Relaxed crystal structures

YbCuBi (P63/mmc), relaxed in r2SCAN:
{"group": "P6_3/mmc", "cell": {"a": 4.562, "c": 7.921}, "sites": [["Yb", "2a", 0, 0, 0], ["Cu", "2c", "1/3", "2/3", 0.25], ["Bi", "2d", "1/3", "2/3", 0.75]]}

LiCaBi (F-43m), relaxed in HSE06:
{"group": "F-43m", "cell": {"a": 7.223}, "sites": [["Ca", "4a", 0, 0, 0], ["Li", "4b", 0.5, 0.5, 0.5], ["Bi", "4c", 0.25, 0.25, 0.25]]}

LiCaBi (F-43m), relaxed in r2SCANh:
{"group": "F-43m", "cell": {"a": 7.223}, "sites": [["Ca", "4a", 0, 0, 0], ["Li", "4b", 0.5, 0.5, 0.5], ["Bi", "4c", 0.25, 0.25, 0.25]]}

LiCaBi (Pnma), relaxed in r2SCANh:
{"group": "Pnma", "cell": {"a": 7.782, "b": 4.705, "c": 8.498}, "sites": [["Ca", "4c", 0.0119, 0.25, 0.7008], ["Li", "4c", 0.1496, 0.25, 0.0709], ["Bi", "4c", 0.2681, 0.25, 0.3986]]}

CsCaBi (P63/mmc), relaxed in r2SCAN:
{"group": "P6_3/mmc", "cell": {"a": 5.437, "c": 11.46}, "sites": [["Cs", "2a", 0, 0, 0], ["Ca", "2c", "1/3", "2/3", 0.25], ["Bi", "2d", "1/3", "2/3", 0.75]]}
